Relaxed surfaces of Hf3In4O12 (P-1)

Miller indices refer to the conventional cell with roughly a = 6.2 Å, b = 6.2 Å, c = 6.2 Å, alpha = 99.5°, beta = 99.5°, gamma = 99.5°. A slab's termination, or an adsorbate's site, needn't be the most stable one. Unless it was free, the lattice is the bulk crystal's, which may come from another functional.

A (111) slab (9 Hf, 12 In and 36 O atoms), relaxed in r2SCAN:
57
Lattice="9.3744 0 0 4.7099 8.3513 0 0 0 23.1292" pbc="T T F"
O 5.257 0.994 7.719
O 2.79 3.05 7.669
O 6.102 4.132 7.655
O 12.89 6.788 7.866
O 8.598 1.86 8.114
O 6.499 8.336 8.058
In 7.165 0.267 8.38
Hf 4.684 2.825 8.436
Hf 1.33 1.921 8.522
In 5.48 6.288 8.462
O 9.926 3.969 8.724
In 11.57 5.276 8.705
In 8.508 7.917 8.734
Hf 7.813 3.764 8.801
O 7.559 5.89 8.977
O 10.42 7.095 9.12
O 4.096 4.608 9.519
O 3.495 1.583 9.769
O 6.359 2.658 9.758
O 7.553 0.069 10.515
O 10.298 1.691 10.499
O 5.47 6.879 10.531
O 8.208 4.069 10.895
O 11.194 5.425 11.014
O 8.631 7.57 11.036
In 7.248 5.988 11.293
Hf 10.686 7.398 11.33
Hf 9.344 0.124 11.565
In 10.13 3.6 11.558
In 3.894 5 11.571
Hf 3.337 1.202 11.799
In 6.776 2.611 11.836
O 5.393 1.029 12.093
O 2.83 3.174 12.115
O 5.815 4.53 12.234
O 1.761 0.179 12.614
O 8.553 1.72 12.598
O 13.1 6.908 12.631
O 7.665 5.941 13.371
O 10.528 7.016 13.36
O 9.928 3.991 13.61
O 3.603 1.504 14.009
O 6.464 2.709 14.152
Hf 6.211 4.835 14.328
In 5.516 0.682 14.395
In 2.454 3.323 14.424
O 4.097 4.631 14.405
Hf 12.694 6.678 14.608
In 8.543 2.311 14.667
Hf 9.34 5.774 14.694
In 6.859 8.332 14.749
O 5.425 6.739 15.015
O 7.524 0.263 15.072
O 1.134 1.811 15.263
O 8.766 7.605 15.41
O 7.921 4.468 15.474
O 11.233 5.549 15.46

A (111) slab with H added as an adsorbate (1 H, 9 Hf, 12 In and 36 O atoms, net moment 0.5 μB), relaxed in r2SCAN with the first 35 atoms held:
58
Lattice="9.3744 0 0 -4.6645 8.3513 0 0 0 23.1292" pbc="T T F"
O 2.79 3.05 6.419
O 6.102 4.132 6.405
O 5.257 0.994 6.469
O 3.515 6.788 6.616
O -2.875 8.336 6.808
O -0.776 1.86 6.864
In 7.165 0.267 7.13
Hf 4.684 2.825 7.186
In 5.48 6.288 7.212
Hf 1.33 1.921 7.272
O 0.552 3.969 7.474
In 2.196 5.276 7.455
In -0.867 7.917 7.484
Hf -1.562 3.764 7.551
O -1.815 5.89 7.727
O 1.046 7.095 7.87
O 4.096 4.608 8.269
O 3.495 1.583 8.519
O 6.359 2.658 8.508
O 0.923 1.691 9.249
O 7.553 0.069 9.265
O 5.47 6.879 9.281
O -1.166 4.069 9.645
O 1.819 5.425 9.764
O -0.743 7.57 9.786
In -2.126 5.988 10.043
Hf 1.312 7.398 10.08
Hf -0.03 0.124 10.315
In 0.755 3.6 10.308
In 3.894 5 10.321
Hf 3.337 1.202 10.549
In 6.776 2.611 10.586
O 5.393 1.029 10.843
O 2.83 3.174 10.865
O 5.815 4.53 10.984
O 1.744 0.192 11.359
O -0.818 1.729 11.366
O 3.659 6.924 11.402
O 1.011 7.051 12.133
O -1.743 6.02 12.17
O 0.603 4 12.368
O 3.619 1.344 12.802
O 6.461 2.725 12.887
In 5.592 0.728 13.093
Hf 6.203 4.831 13.082
In 2.514 3.23 13.21
O 4.075 4.632 13.175
Hf 0.003 5.666 13.378
Hf 3.327 6.663 13.396
In -0.84 2.277 13.461
In -2.62 8.31 13.491
O 7.529 0.259 13.844
O 5.393 6.697 13.82
O 1.129 1.803 14.053
O -1.466 4.463 14.218
O 1.817 5.671 14.28
O -0.718 7.493 14.431
H -0.696 7.48 15.396

A (111) slab with H added as an adsorbate (1 H, 9 Hf, 12 In and 36 O atoms, net moment 0.5 μB), relaxed in r2SCAN with the first 35 atoms held:
58
Lattice="9.3744 0 0 -4.6645 8.3513 0 0 0 23.1292" pbc="T T F"
O 2.79 3.05 6.419
O 6.102 4.132 6.405
O 5.257 0.994 6.469
O 3.515 6.788 6.616
O -2.875 8.336 6.808
O -0.776 1.86 6.864
In 7.165 0.267 7.13
Hf 4.684 2.825 7.186
In 5.48 6.288 7.212
Hf 1.33 1.921 7.272
O 0.552 3.969 7.474
In 2.196 5.276 7.455
In -0.867 7.917 7.484
Hf -1.562 3.764 7.551
O -1.815 5.89 7.727
O 1.046 7.095 7.87
O 4.096 4.608 8.269
O 3.495 1.583 8.519
O 6.359 2.658 8.508
O 0.923 1.691 9.249
O 7.553 0.069 9.265
O 5.47 6.879 9.281
O -1.166 4.069 9.645
O 1.819 5.425 9.764
O -0.743 7.57 9.786
In -2.126 5.988 10.043
Hf 1.312 7.398 10.08
Hf -0.03 0.124 10.315
In 0.755 3.6 10.308
In 3.894 5 10.321
Hf 3.337 1.202 10.549
In 6.776 2.611 10.586
O 5.393 1.029 10.843
O 2.83 3.174 10.865
O 5.815 4.53 10.984
O -0.863 1.666 11.37
O 3.743 6.912 11.383
O 1.789 0.248 11.45
O -1.76 5.97 12.115
O 1.191 6.99 12.12
O 0.412 4.007 12.37
H 4.343 2.622 12.658
O 3.816 1.811 12.797
O 6.464 2.73 12.946
O 4.03 4.596 13.133
Hf 6.175 4.861 13.103
In 5.577 0.612 13.166
Hf 3.256 6.624 13.332
In 2.245 3.465 13.374
Hf -0.151 5.792 13.442
In -0.856 2.192 13.455
In -2.654 8.283 13.603
O 5.324 6.691 13.792
O 7.523 0.193 13.877
O -0.652 7.721 14.039
O 1.152 1.798 14.086
O 1.768 5.511 14.234
O -1.605 4.735 14.339

A (111) slab (9 Hf, 12 In and 36 O atoms), relaxed in HSE06+D4 with the first 35 atoms held:
57
Lattice="9.3744 0 0 -4.6645 8.3513 0 0 0 23.1292" pbc="T T F"
O 2.79 3.05 6.419
O 6.102 4.132 6.405
O 5.257 0.994 6.469
O 3.515 6.788 6.616
O -2.875 8.336 6.808
O -0.776 1.86 6.864
In 7.165 0.267 7.13
Hf 4.684 2.825 7.186
In 5.48 6.288 7.212
Hf 1.33 1.921 7.272
O 0.552 3.969 7.474
In 2.196 5.276 7.455
In -0.867 7.917 7.484
Hf -1.562 3.764 7.551
O -1.815 5.89 7.727
O 1.046 7.095 7.87
O 4.096 4.608 8.269
O 3.495 1.583 8.519
O 6.359 2.658 8.508
O 0.923 1.691 9.249
O 7.553 0.069 9.265
O 5.47 6.879 9.281
O -1.166 4.069 9.645
O 1.819 5.425 9.764
O -0.743 7.57 9.786
In -2.126 5.988 10.043
Hf 1.312 7.398 10.08
Hf -0.03 0.124 10.315
In 0.755 3.6 10.308
In 3.894 5 10.321
Hf 3.337 1.202 10.549
In 6.776 2.611 10.586
O 5.393 1.029 10.843
O 2.83 3.174 10.865
O 5.815 4.53 10.984
O -0.822 1.729 11.335
O 1.759 0.181 11.356
O 3.721 6.902 11.367
O -1.712 5.929 12.105
O 1.149 7.017 12.097
O 0.575 3.999 12.345
O 3.606 1.5 12.739
O 6.462 2.706 12.88
In 5.512 0.679 13.119
In 2.461 3.308 13.137
O 4.081 4.631 13.145
Hf 6.206 4.829 13.06
Hf 3.314 6.68 13.344
In -0.834 2.312 13.392
Hf -0.033 5.774 13.42
In -2.523 8.328 13.474
O 5.424 6.736 13.737
O 7.514 0.27 13.787
O 1.132 1.807 13.967
O -0.625 7.608 14.121
O -1.446 4.448 14.187
O 1.849 5.584 14.202

A (111) slab with H added as an adsorbate (1 H, 9 Hf, 12 In and 36 O atoms), relaxed in HSE06+D4 with the first 35 atoms held:
58
Lattice="9.3744 0 0 -4.6645 8.3513 0 0 0 23.1292" pbc="T T F"
O 2.79 3.05 6.419
O 6.102 4.132 6.405
O 5.257 0.994 6.469
O 3.515 6.788 6.616
O -2.875 8.336 6.808
O -0.776 1.86 6.864
In 7.165 0.267 7.13
Hf 4.684 2.825 7.186
In 5.48 6.288 7.212
Hf 1.33 1.921 7.272
O 0.552 3.969 7.474
In 2.196 5.276 7.455
In -0.867 7.917 7.484
Hf -1.562 3.764 7.551
O -1.815 5.89 7.727
O 1.046 7.095 7.87
O 4.096 4.608 8.269
O 3.495 1.583 8.519
O 6.359 2.658 8.508
O 0.923 1.691 9.249
O 7.553 0.069 9.265
O 5.47 6.879 9.281
O -1.166 4.069 9.645
O 1.819 5.425 9.764
O -0.743 7.57 9.786
In -2.126 5.988 10.043
Hf 1.312 7.398 10.08
Hf -0.03 0.124 10.315
In 0.755 3.6 10.308
In 3.894 5 10.321
Hf 3.337 1.202 10.549
In 6.776 2.611 10.586
O 5.393 1.029 10.843
O 2.83 3.174 10.865
O 5.815 4.53 10.984
O 1.744 0.195 11.35
O -0.827 1.73 11.354
O 3.652 6.92 11.388
O -1.741 6.002 12.149
O 0.996 7.059 12.117
O 0.615 4.008 12.348
O 3.627 1.332 12.788
O 6.456 2.722 12.865
In 5.598 0.731 13.052
Hf 6.201 4.825 13.063
In 2.517 3.225 13.186
O 4.067 4.635 13.17
In -0.842 2.278 13.436
Hf 0 5.668 13.356
Hf 3.329 6.663 13.383
In -2.629 8.316 13.476
O 7.514 0.262 13.808
O 5.395 6.699 13.784
O 1.124 1.804 14.011
O -1.46 4.439 14.181
O 1.808 5.698 14.26
O -0.756 7.466 14.411
H -0.732 7.462 15.371
